Relaxed structures from a DFT study of O at the Σ7 (21-30)[0001] symmetric tilt grain boundary in hcp Ru

They can include metastable forms and reference structures, such as a clean host or a free molecule. Learned potentials proposed many of the starting structures, and made any amorphous part.

A slab (ORu107, net moment 6 μB), relaxed in r2SCAN with the first 16 atoms held:
108
Lattice="4.2623 7.1544 0 -4.2623 7.1544 0 0 0 36.46" pbc="T T F"
Ru 1.067 2.347 16.278
Ru 1.067 9.502 16.278
Ru -1.064 6.462 17.182
Ru 3.198 6.462 17.182
Ru 1.067 4.999 17.436
Ru 1.067 12.153 17.436
Ru -1.064 8.826 17.639
Ru 3.198 8.826 17.639
Ru 1.067 2.718 18.807
Ru -1.064 4.32 18.838
Ru 1.067 9.873 18.807
Ru -1.064 11.473 18.838
Ru -3.195 7.293 19.244
Ru 1.067 7.293 19.244
Ru -1.064 8.841 20.022
Ru 3.198 8.842 20.022
Ru -1.064 4.442 6.503
Ru -1.064 11.597 6.503
Ru 1.067 2.882 6.756
Ru 1.067 10.036 6.756
Ru -1.064 6.93 7.322
Ru 3.198 6.93 7.322
Ru -3.195 5.443 7.58
Ru 1.067 5.443 7.58
Ru -1.064 2.341 8.142
Ru -1.064 9.495 8.142
Ru -3.195 8.003 8.432
Ru 1.067 8.003 8.432
Ru -1.064 4.934 9.027
Ru -1.064 12.088 9.027
Ru 1.067 3.41 9.303
Ru 1.067 10.565 9.303
Ru -1.064 7.469 9.898
Ru 3.198 7.469 9.898
Ru -3.195 5.951 10.221
Ru 1.067 5.951 10.221
Ru -1.064 2.875 10.798
Ru -1.064 10.03 10.798
Ru -3.195 8.494 11.065
Ru 1.067 8.494 11.066
Ru -1.064 5.438 11.723
Ru 3.198 5.438 11.723
Ru 1.067 3.908 11.99
Ru 1.067 11.062 11.99
Ru -1.064 7.978 12.538
Ru 3.198 7.978 12.538
Ru -3.195 6.455 12.91
Ru 1.067 6.455 12.91
Ru -1.064 3.386 13.449
Ru -1.064 10.541 13.449
Ru 1.067 1.853 13.683
Ru 1.067 9.008 13.683
Ru -1.064 5.928 14.39
Ru 3.198 5.928 14.39
Ru 1.067 4.403 14.683
Ru 1.067 11.557 14.683
Ru -1.064 8.488 15.116
Ru 3.198 8.488 15.116
Ru -3.195 6.971 15.552
Ru 1.067 6.971 15.553
Ru -1.064 3.916 16.167
Ru -1.064 11.07 16.167
Ru 1.067 4.815 20.319
Ru 1.067 11.97 20.316
Ru -1.064 6.303 20.599
Ru 3.198 6.303 20.601
Ru 1.067 2.236 21.375
Ru 1.068 9.391 21.378
Ru -1.064 3.786 21.547
Ru -1.063 10.939 21.546
Ru -3.195 6.846 22.098
Ru 1.067 6.845 22.098
Ru -1.062 8.36 22.529
Ru 3.196 8.36 22.533
Ru 1.067 4.295 23.022
Ru 1.067 11.449 23.026
Ru -1.061 5.835 23.309
Ru 3.194 5.836 23.307
Ru -3.194 8.875 23.969
Ru 1.067 8.877 23.973
Ru -1.064 3.265 24.224
Ru -1.062 10.421 24.221
Ru -3.201 6.341 24.782
Ru 1.065 6.328 24.808
Ru -1.059 7.864 25.15
Ru 3.201 7.862 25.154
Ru 1.065 3.778 25.7
Ru 1.074 10.937 25.697
Ru -1.07 5.302 25.969
Ru -1.055 12.462 25.968
Ru -3.209 8.42 26.616
Ru 1.075 8.406 26.651
Ru -1.067 2.799 26.908
Ru -1.059 9.942 26.896
Ru -3.169 5.822 27.445
Ru 1.086 5.83 27.393
Ru -1.098 7.356 27.718
Ru 3.163 7.337 27.81
Ru 1.061 3.305 28.331
Ru 1.101 10.433 28.364
Ru -1.021 11.93 28.601
Ru -1.018 4.9 28.716
Ru 0.967 7.665 29.218
Ru -3.218 7.764 29.194
Ru -1.061 2.221 29.429
Ru -1.103 9.394 29.397
O 0.06 6.182 29.905
Ru -3.268 5.512 29.954

A slab (ORu107, net moment 1.8 μB), relaxed in r2SCAN with the first 16 atoms held:
108
Lattice="4.2623 7.1544 0 -4.2623 7.1544 0 0 0 36.46" pbc="T T F"
Ru 1.067 2.347 16.278
Ru 1.067 9.502 16.278
Ru -1.064 6.462 17.182
Ru 3.198 6.462 17.182
Ru 1.067 4.999 17.436
Ru 1.067 12.153 17.436
Ru -1.064 8.826 17.639
Ru 3.198 8.826 17.639
Ru 1.067 2.718 18.807
Ru -1.064 4.32 18.838
Ru 1.067 9.873 18.807
Ru -1.064 11.473 18.838
Ru -3.195 7.293 19.244
Ru 1.067 7.293 19.244
Ru -1.064 8.841 20.022
Ru 3.198 8.842 20.022
O 1.412 11.767 5.694
Ru -1.042 4.411 6.519
Ru 1.048 2.91 6.797
Ru 1.039 10.111 6.801
Ru -1.028 6.97 7.316
Ru 3.205 6.952 7.345
Ru -3.21 5.396 7.549
Ru 1.063 5.399 7.609
Ru -1.069 2.332 8.12
Ru -1.059 9.506 8.168
Ru -3.18 8.002 8.442
Ru 1.058 8.004 8.428
Ru -1.063 4.956 9.027
Ru -1.059 12.077 9.029
Ru 1.054 3.409 9.311
Ru 1.072 10.563 9.321
Ru -1.065 7.481 9.887
Ru 3.195 7.47 9.882
Ru 1.076 5.943 10.215
Ru -3.189 5.959 10.215
Ru -1.068 2.879 10.802
Ru -1.064 10.033 10.8
Ru -3.2 8.493 11.067
Ru 1.069 8.495 11.068
Ru -1.065 5.44 11.719
Ru 3.201 5.435 11.693
Ru 1.065 3.911 11.993
Ru 1.069 11.066 11.995
Ru -1.064 7.977 12.541
Ru 3.197 7.98 12.539
Ru -3.2 6.455 12.91
Ru 1.07 6.453 12.905
Ru -1.065 3.386 13.447
Ru -1.065 10.545 13.451
Ru 1.068 1.853 13.683
Ru 1.065 9.007 13.681
Ru -1.064 5.931 14.39
Ru 3.197 5.929 14.389
Ru 1.066 4.405 14.682
Ru 1.067 11.56 14.686
Ru -1.064 8.491 15.115
Ru 3.196 8.491 15.114
Ru -3.196 6.971 15.546
Ru 1.067 6.972 15.55
Ru -1.064 3.916 16.168
Ru -1.065 11.071 16.165
Ru 1.067 4.814 20.317
Ru 1.067 11.969 20.317
Ru -1.064 6.302 20.596
Ru 3.198 6.302 20.596
Ru 1.067 2.236 21.374
Ru 1.067 9.39 21.374
Ru -1.064 3.785 21.547
Ru -1.064 10.939 21.547
Ru -3.195 6.845 22.092
Ru 1.067 6.845 22.092
Ru -1.064 8.363 22.531
Ru 3.198 8.363 22.531
Ru 1.067 4.296 23.026
Ru 1.067 11.451 23.026
Ru -1.064 5.835 23.305
Ru 3.198 5.835 23.305
Ru -3.195 8.877 23.978
Ru 1.067 8.877 23.978
Ru -1.064 3.266 24.228
Ru -1.064 10.42 24.227
Ru -3.195 6.339 24.78
Ru 1.067 6.339 24.78
Ru -1.064 7.86 25.151
Ru 3.198 7.86 25.151
Ru 1.067 3.784 25.696
Ru 1.067 10.938 25.695
Ru -1.064 5.309 25.962
Ru -1.064 12.464 25.962
Ru -3.195 8.41 26.614
Ru 1.067 8.41 26.614
Ru -1.064 2.785 26.909
Ru -1.064 9.94 26.909
Ru -3.195 5.826 27.438
Ru 1.067 5.826 27.438
Ru -1.064 7.34 27.795
Ru 3.198 7.34 27.795
Ru 1.067 3.287 28.351
Ru 1.067 10.441 28.351
Ru -1.065 4.813 28.644
Ru -1.064 11.968 28.644
Ru -3.196 7.731 29.194
Ru 1.067 7.732 29.194
Ru -1.064 2.219 29.444
Ru -1.064 9.374 29.444
Ru -3.196 5.501 29.959
Ru 1.067 5.501 29.959

A slab (Ru107, net moment 2.8 μB), relaxed in r2SCAN with the first 16 atoms held:
107
Lattice="4.2623 7.1544 0 -4.2623 7.1544 0 0 0 36.46" pbc="T T F"
Ru 1.067 2.347 16.278
Ru 1.066 9.502 16.278
Ru -1.065 6.462 17.183
Ru 3.198 6.462 17.183
Ru 1.066 4.999 17.436
Ru 1.067 12.153 17.436
Ru -1.065 8.826 17.639
Ru 3.198 8.826 17.639
Ru 1.066 2.719 18.807
Ru -1.065 4.319 18.838
Ru 1.066 9.873 18.807
Ru -1.065 11.474 18.838
Ru -3.196 7.293 19.244
Ru 1.066 7.293 19.244
Ru -1.065 8.842 20.022
Ru 3.198 8.842 20.022
Ru -1.065 4.476 6.497
Ru 1.062 2.928 6.796
Ru 1.07 10.083 6.796
Ru -1.065 6.941 7.316
Ru 3.197 6.918 7.349
Ru -3.196 5.394 7.605
Ru 1.066 5.394 7.605
Ru -1.065 2.342 8.111
Ru -1.065 9.512 8.168
Ru -3.182 8.012 8.441
Ru 1.052 8.012 8.441
Ru -1.065 4.939 9.017
Ru -1.065 12.064 9.034
Ru 1.059 3.409 9.319
Ru 1.074 10.563 9.319
Ru -1.065 7.487 9.891
Ru 3.197 7.474 9.879
Ru -3.196 5.959 10.211
Ru 1.066 5.958 10.211
Ru -1.065 2.878 10.806
Ru -1.065 10.027 10.803
Ru -3.201 8.492 11.073
Ru 1.071 8.492 11.073
Ru -1.065 5.44 11.718
Ru 3.197 5.437 11.693
Ru 1.065 3.91 11.994
Ru 1.067 11.065 11.994
Ru -1.065 7.975 12.541
Ru 3.197 7.978 12.541
Ru -3.2 6.454 12.905
Ru 1.07 6.454 12.905
Ru -1.065 3.387 13.447
Ru -1.065 10.546 13.452
Ru 1.068 1.853 13.683
Ru 1.064 9.008 13.683
Ru -1.065 5.931 14.388
Ru 3.197 5.928 14.389
Ru 1.066 4.404 14.684
Ru 1.067 11.558 14.684
Ru -1.065 8.49 15.116
Ru 3.198 8.492 15.114
Ru -3.196 6.971 15.549
Ru 1.067 6.971 15.549
Ru -1.065 3.916 16.169
Ru -1.065 11.071 16.166
Ru 1.066 4.814 20.317
Ru 1.066 11.969 20.317
Ru -1.065 6.302 20.596
Ru 3.198 6.302 20.596
Ru 1.067 2.236 21.374
Ru 1.066 9.39 21.374
Ru -1.065 3.785 21.547
Ru -1.065 10.939 21.547
Ru -3.196 6.845 22.091
Ru 1.066 6.845 22.091
Ru -1.065 8.363 22.531
Ru 3.198 8.363 22.53
Ru 1.066 4.296 23.026
Ru 1.066 11.45 23.026
Ru -1.065 5.835 23.305
Ru 3.198 5.835 23.305
Ru -3.196 8.877 23.977
Ru 1.066 8.877 23.977
Ru -1.065 3.266 24.227
Ru -1.065 10.42 24.227
Ru -3.196 6.339 24.78
Ru 1.066 6.338 24.78
Ru -1.065 7.86 25.15
Ru 3.198 7.86 25.15
Ru 1.066 3.783 25.695
Ru 1.066 10.938 25.695
Ru -1.065 5.309 25.962
Ru -1.065 12.463 25.962
Ru -3.196 8.409 26.614
Ru 1.066 8.409 26.614
Ru -1.065 2.785 26.909
Ru -1.065 9.939 26.909
Ru -3.196 5.825 27.438
Ru 1.067 5.826 27.438
Ru -1.065 7.34 27.795
Ru 3.197 7.34 27.794
Ru 1.067 3.287 28.351
Ru 1.066 10.441 28.351
Ru -1.065 4.813 28.643
Ru -1.064 11.968 28.644
Ru -3.196 7.731 29.194
Ru 1.067 7.732 29.194
Ru -1.064 2.219 29.444
Ru -1.065 9.373 29.444
Ru -3.194 5.501 29.96
Ru 1.065 5.501 29.959

A slab (ORu108, net moment 4 μB), relaxed in r2SCAN with the first 16 atoms held:
109
Lattice="4.2623 7.1544 0 -4.2623 7.1544 0 0 0 36.46" pbc="T T F"
Ru 1.067 2.347 16.278
Ru 1.067 9.502 16.278
Ru -1.064 6.462 17.182
Ru 3.198 6.462 17.182
Ru 1.067 4.999 17.436
Ru 1.067 12.153 17.436
Ru -1.064 8.826 17.639
Ru 3.198 8.826 17.639
Ru 1.067 2.718 18.807
Ru -1.064 4.32 18.838
Ru 1.067 9.873 18.807
Ru -1.064 11.473 18.838
Ru -3.195 7.293 19.244
Ru 1.067 7.293 19.244
Ru -1.064 8.841 20.022
Ru 3.198 8.842 20.022
Ru -1.064 4.443 6.503
Ru -1.064 11.597 6.503
Ru 1.067 2.882 6.756
Ru 1.067 10.037 6.756
Ru -1.064 6.93 7.322
Ru 3.198 6.93 7.322
Ru -3.195 5.443 7.58
Ru 1.067 5.443 7.58
Ru -1.064 2.341 8.142
Ru -1.064 9.495 8.142
Ru -3.195 8.003 8.432
Ru 1.067 8.003 8.432
Ru -1.064 4.934 9.027
Ru -1.064 12.088 9.027
Ru 1.067 3.41 9.303
Ru 1.067 10.565 9.303
Ru -1.064 7.469 9.898
Ru 3.198 7.469 9.898
Ru -3.195 5.951 10.221
Ru 1.067 5.951 10.221
Ru -1.064 2.875 10.798
Ru -1.064 10.03 10.798
Ru -3.195 8.494 11.066
Ru 1.067 8.494 11.066
Ru -1.064 5.438 11.723
Ru 3.198 5.438 11.723
Ru 1.067 3.908 11.99
Ru 1.067 11.062 11.99
Ru -1.064 7.978 12.538
Ru 3.198 7.979 12.538
Ru -3.195 6.455 12.91
Ru 1.067 6.455 12.91
Ru -1.064 3.386 13.449
Ru -1.064 10.541 13.449
Ru 1.067 1.854 13.682
Ru 1.067 9.008 13.682
Ru -1.064 5.929 14.39
Ru 3.198 5.928 14.39
Ru 1.067 4.403 14.684
Ru 1.067 11.557 14.683
Ru -1.064 8.489 15.116
Ru 3.198 8.488 15.116
Ru -3.196 6.971 15.552
Ru 1.067 6.971 15.552
Ru -1.064 3.916 16.169
Ru -1.064 11.071 16.168
Ru 1.067 4.812 20.318
Ru 1.067 11.967 20.318
Ru -1.064 6.302 20.596
Ru 3.198 6.302 20.6
Ru 1.066 2.236 21.375
Ru 1.067 9.39 21.375
Ru -1.064 3.783 21.549
Ru -1.064 10.938 21.553
Ru -3.194 6.846 22.094
Ru 1.066 6.846 22.094
Ru -1.064 8.362 22.53
Ru 3.198 8.361 22.532
Ru 1.066 4.297 23.026
Ru 1.067 11.452 23.026
Ru -1.064 5.834 23.303
Ru 3.198 5.836 23.3
Ru -3.198 8.876 23.977
Ru 1.069 8.876 23.977
Ru -1.064 3.267 24.231
Ru -1.064 10.422 24.226
Ru -3.197 6.333 24.779
Ru 1.068 6.333 24.779
Ru -1.064 7.853 25.153
Ru 3.198 7.864 25.151
Ru 1.065 3.783 25.701
Ru 1.068 10.937 25.701
Ru -1.064 5.31 25.971
Ru -1.064 12.462 25.972
Ru -3.193 8.408 26.611
Ru 1.065 8.408 26.611
Ru -1.064 9.923 26.846
Ru -1.064 2.793 26.929
Ru -3.185 5.828 27.442
Ru 1.056 5.828 27.442
Ru 3.198 7.332 27.793
Ru -1.064 7.382 27.809
Ru 1.106 3.266 28.352
Ru 1.028 10.421 28.353
Ru -1.064 11.949 28.628
Ru -1.064 4.809 28.653
Ru -3.214 7.721 29.188
Ru 1.085 7.721 29.188
Ru -1.064 2.217 29.434
Ru -1.064 9.415 29.634
Ru -3.202 5.511 29.958
Ru 1.073 5.511 29.958
O -1.065 9.339 31.318

A slab (ORu108, net moment 4.4 μB), relaxed in r2SCAN with the first 16 atoms held:
109
Lattice="4.2623 7.1544 0 -4.2623 7.1544 0 0 0 36.46" pbc="T T F"
Ru 1.067 2.347 16.278
Ru 1.067 9.502 16.278
Ru -1.064 6.462 17.182
Ru 3.198 6.462 17.182
Ru 1.067 4.999 17.436
Ru 1.067 12.153 17.436
Ru -1.064 8.826 17.639
Ru 3.198 8.826 17.639
Ru 1.067 2.718 18.807
Ru -1.064 4.32 18.838
Ru 1.067 9.873 18.807
Ru -1.064 11.473 18.838
Ru -3.195 7.293 19.244
Ru 1.067 7.293 19.244
Ru -1.064 8.841 20.022
Ru 3.198 8.842 20.022
O 1.065 2.351 4.955
Ru -1.081 4.452 6.519
Ru -1.047 11.607 6.52
Ru 1.068 2.772 6.588
Ru 1.067 10.031 6.77
Ru -1.045 6.917 7.327
Ru 3.179 6.917 7.327
Ru -3.195 5.448 7.585
Ru 1.067 5.375 7.572
Ru -1.023 2.357 8.124
Ru -1.105 9.512 8.124
Ru -3.195 8.014 8.41
Ru 1.067 8.01 8.439
Ru -1.062 4.938 9.038
Ru -1.066 12.092 9.038
Ru 1.067 10.552 9.294
Ru 1.067 3.43 9.369
Ru -1.07 7.475 9.89
Ru 3.204 7.475 9.89
Ru -3.195 5.951 10.222
Ru 1.067 5.956 10.209
Ru -1.068 2.871 10.795
Ru -1.06 10.025 10.796
Ru -3.195 8.495 11.058
Ru 1.067 8.489 11.062
Ru -1.066 5.441 11.723
Ru 3.2 5.441 11.723
Ru 1.067 3.906 11.993
Ru 1.067 11.064 11.991
Ru -1.065 7.978 12.536
Ru 3.2 7.979 12.536
Ru -3.195 6.451 12.913
Ru 1.067 6.457 12.913
Ru -1.065 3.385 13.45
Ru -1.063 10.54 13.45
Ru 1.067 1.853 13.684
Ru 1.067 9.007 13.681
Ru -1.064 5.928 14.39
Ru 3.198 5.928 14.39
Ru 1.067 4.399 14.677
Ru 1.067 11.557 14.683
Ru -1.064 8.487 15.116
Ru 3.198 8.487 15.116
Ru -3.195 6.97 15.553
Ru 1.067 6.968 15.554
Ru -1.064 3.916 16.166
Ru -1.065 11.07 16.166
Ru 1.067 4.815 20.315
Ru 1.067 11.969 20.315
Ru -1.064 6.302 20.596
Ru 3.198 6.302 20.596
Ru 1.067 2.236 21.374
Ru 1.067 9.39 21.374
Ru -1.064 3.785 21.546
Ru -1.064 10.94 21.546
Ru -3.195 6.845 22.091
Ru 1.067 6.845 22.091
Ru -1.064 8.362 22.531
Ru 3.198 8.362 22.531
Ru 1.067 4.296 23.026
Ru 1.067 11.45 23.026
Ru -1.064 5.835 23.305
Ru 3.198 5.835 23.305
Ru -3.196 8.877 23.977
Ru 1.067 8.877 23.977
Ru -1.064 3.266 24.227
Ru -1.064 10.42 24.227
Ru -3.196 6.339 24.78
Ru 1.067 6.339 24.78
Ru -1.064 7.86 25.15
Ru 3.198 7.86 25.15
Ru 1.067 3.784 25.695
Ru 1.067 10.938 25.695
Ru -1.064 5.309 25.962
Ru -1.064 12.463 25.962
Ru -3.195 8.409 26.614
Ru 1.067 8.409 26.614
Ru -1.064 2.785 26.909
Ru -1.064 9.939 26.909
Ru -3.196 5.825 27.438
Ru 1.067 5.826 27.438
Ru -1.064 7.34 27.795
Ru 3.198 7.34 27.794
Ru 1.067 3.287 28.351
Ru 1.067 10.441 28.351
Ru -1.064 4.813 28.643
Ru -1.064 11.968 28.644
Ru -3.196 7.731 29.194
Ru 1.067 7.731 29.194
Ru -1.064 2.22 29.444
Ru -1.064 9.374 29.444
Ru -3.194 5.501 29.959
Ru 1.065 5.501 29.959

A slab (ORu107, net moment 6.3 μB), relaxed in r2SCAN with the first 16 atoms held:
108
Lattice="4.2623 7.1544 0 -4.2623 7.1544 0 0 0 36.46" pbc="T T F"
Ru 1.067 2.347 16.278
Ru 1.067 9.502 16.278
Ru -1.064 6.462 17.182
Ru 3.198 6.462 17.182
Ru 1.067 4.999 17.436
Ru 1.067 12.153 17.436
Ru -1.064 8.826 17.639
Ru 3.198 8.826 17.639
Ru 1.067 2.718 18.807
Ru -1.064 4.32 18.838
Ru 1.067 9.873 18.807
Ru -1.064 11.473 18.838
Ru -3.195 7.293 19.244
Ru 1.067 7.293 19.244
Ru -1.064 8.841 20.022
Ru 3.198 8.842 20.022
Ru -1.064 4.442 6.503
Ru -1.064 11.597 6.503
Ru 1.067 2.882 6.756
Ru 1.067 10.037 6.756
Ru -1.064 6.93 7.322
Ru 3.198 6.93 7.322
Ru -3.195 5.443 7.58
Ru 1.067 5.443 7.58
Ru -1.064 2.341 8.142
Ru -1.064 9.495 8.142
Ru -3.195 8.003 8.432
Ru 1.067 8.003 8.432
Ru -1.064 4.934 9.027
Ru -1.064 12.088 9.027
Ru 1.067 3.41 9.303
Ru 1.067 10.565 9.303
Ru -1.064 7.469 9.898
Ru 3.198 7.469 9.898
Ru -3.195 5.951 10.221
Ru 1.067 5.951 10.221
Ru -1.064 2.875 10.798
Ru -1.064 10.03 10.798
Ru -3.195 8.494 11.065
Ru 1.067 8.494 11.066
Ru -1.064 5.438 11.723
Ru 3.198 5.438 11.723
Ru 1.067 3.908 11.99
Ru 1.067 11.062 11.99
Ru -1.064 7.979 12.538
Ru 3.198 7.979 12.538
Ru -3.195 6.455 12.91
Ru 1.067 6.455 12.91
Ru -1.064 3.386 13.449
Ru -1.064 10.541 13.449
Ru 1.067 1.853 13.683
Ru 1.067 9.008 13.683
Ru -1.064 5.928 14.39
Ru 3.198 5.928 14.39
Ru 1.067 4.403 14.683
Ru 1.067 11.557 14.684
Ru -1.064 8.488 15.116
Ru 3.198 8.488 15.116
Ru -3.196 6.971 15.552
Ru 1.067 6.971 15.552
Ru -1.064 3.916 16.167
Ru -1.064 11.07 16.167
Ru 1.067 4.815 20.317
Ru 1.067 11.97 20.316
Ru -1.064 6.303 20.6
Ru 3.198 6.302 20.599
Ru 1.067 2.237 21.375
Ru 1.066 9.39 21.374
Ru -1.065 3.785 21.546
Ru -1.065 10.94 21.547
Ru -3.195 6.846 22.099
Ru 1.067 6.844 22.1
Ru -1.064 8.362 22.533
Ru 3.198 8.362 22.53
Ru 1.067 4.293 23.028
Ru 1.067 11.448 23.026
Ru -1.059 5.832 23.308
Ru 3.195 5.833 23.31
Ru -3.197 8.876 23.972
Ru 1.066 8.878 23.971
Ru -1.063 3.266 24.223
Ru -1.067 10.419 24.224
Ru -3.189 6.335 24.782
Ru 1.067 6.334 24.801
Ru -1.065 7.86 25.145
Ru 3.193 7.86 25.142
Ru 1.067 3.785 25.705
Ru 1.062 10.938 25.69
Ru -1.054 5.315 25.983
Ru -1.065 12.459 25.971
Ru -3.188 8.419 26.614
Ru 1.06 8.392 26.628
Ru -1.071 2.777 26.894
Ru -1.064 9.944 26.901
Ru -3.199 5.827 27.433
Ru 1.071 5.811 27.505
Ru 3.24 7.35 27.738
Ru -1.072 7.332 27.789
Ru 1.07 3.251 28.338
Ru 1.052 10.422 28.351
Ru -1.122 4.753 28.62
Ru -1.048 11.984 28.66
Ru -3.177 7.733 29.21
Ru 1.119 7.803 29.168
Ru -1.035 2.212 29.416
Ru -1.049 9.348 29.425
O 1.585 5.879 29.498
Ru -3.163 5.477 29.956

A slab (ORu108, net moment 5.5 μB), relaxed in r2SCAN with the first 16 atoms held:
109
Lattice="4.2623 7.1544 0 -4.2623 7.1544 0 0 0 36.46" pbc="T T F"
Ru 1.067 2.347 16.278
Ru 1.067 9.502 16.278
Ru -1.064 6.462 17.182
Ru 3.198 6.462 17.182
Ru 1.067 4.999 17.436
Ru 1.067 12.153 17.436
Ru -1.064 8.826 17.639
Ru 3.198 8.826 17.639
Ru 1.067 2.718 18.807
Ru -1.064 4.32 18.838
Ru 1.067 9.873 18.807
Ru -1.064 11.473 18.838
Ru -3.195 7.293 19.244
Ru 1.067 7.293 19.244
Ru -1.064 8.841 20.022
Ru 3.198 8.842 20.022
Ru -1.065 4.442 6.503
Ru -1.065 11.597 6.503
Ru 1.067 2.882 6.756
Ru 1.067 10.037 6.756
Ru -1.065 6.93 7.322
Ru 3.198 6.93 7.322
Ru -3.196 5.443 7.58
Ru 1.067 5.443 7.58
Ru -1.064 2.341 8.142
Ru -1.064 9.495 8.142
Ru -3.196 8.003 8.432
Ru 1.067 8.003 8.432
Ru -1.064 4.934 9.027
Ru -1.064 12.088 9.027
Ru 1.067 3.41 9.303
Ru 1.067 10.564 9.303
Ru -1.064 7.469 9.898
Ru 3.198 7.469 9.898
Ru -3.196 5.951 10.221
Ru 1.067 5.951 10.221
Ru -1.064 2.875 10.798
Ru -1.064 10.03 10.798
Ru -3.196 8.494 11.066
Ru 1.067 8.494 11.066
Ru -1.064 5.438 11.723
Ru 3.198 5.438 11.723
Ru 1.067 3.908 11.99
Ru 1.067 11.062 11.99
Ru -1.064 7.978 12.538
Ru 3.198 7.978 12.538
Ru -3.196 6.455 12.91
Ru 1.067 6.455 12.91
Ru -1.064 3.386 13.449
Ru -1.064 10.541 13.449
Ru 1.067 1.853 13.683
Ru 1.067 9.008 13.683
Ru -1.064 5.928 14.39
Ru 3.198 5.928 14.39
Ru 1.067 4.403 14.683
Ru 1.067 11.557 14.683
Ru -1.064 8.488 15.116
Ru 3.198 8.488 15.115
Ru -3.195 6.971 15.552
Ru 1.067 6.971 15.552
Ru -1.064 3.915 16.168
Ru -1.064 11.07 16.167
Ru 1.066 4.815 20.317
Ru 1.068 11.97 20.317
Ru -1.065 6.302 20.597
Ru 3.198 6.304 20.6
Ru 1.068 2.237 21.375
Ru 1.066 9.392 21.375
Ru -1.065 3.786 21.549
Ru -1.065 10.941 21.545
Ru -3.195 6.848 22.095
Ru 1.065 6.848 22.094
Ru -1.065 8.362 22.532
Ru 3.198 8.365 22.53
Ru 1.067 4.296 23.025
Ru 1.066 11.451 23.025
Ru -1.065 5.834 23.308
Ru 3.197 5.837 23.296
Ru -3.195 8.878 23.975
Ru 1.065 8.878 23.975
Ru -1.065 3.271 24.227
Ru -1.065 10.42 24.23
Ru -3.194 6.341 24.783
Ru 1.064 6.341 24.783
Ru -1.065 7.861 25.154
Ru 3.197 7.866 25.152
Ru 1.062 3.787 25.699
Ru 1.07 10.942 25.699
Ru -1.065 12.466 25.941
Ru -1.065 5.313 25.979
Ru -3.19 8.416 26.614
Ru 1.06 8.416 26.614
Ru -1.065 2.785 26.916
Ru -1.065 9.969 26.905
Ru -3.181 5.815 27.442
Ru 1.051 5.815 27.442
Ru -1.065 7.346 27.82
Ru 3.197 7.353 27.758
Ru 1.042 3.276 28.35
Ru 1.09 10.431 28.35
Ru -1.065 11.95 28.622
Ru -1.065 4.829 28.683
Ru -3.209 7.744 29.197
Ru 1.078 7.744 29.197
Ru -1.065 9.336 29.413
Ru -1.065 2.212 29.452
Ru 1.248 5.58 29.987
Ru 0.883 12.735 29.987
O -1.064 12.116 30.587
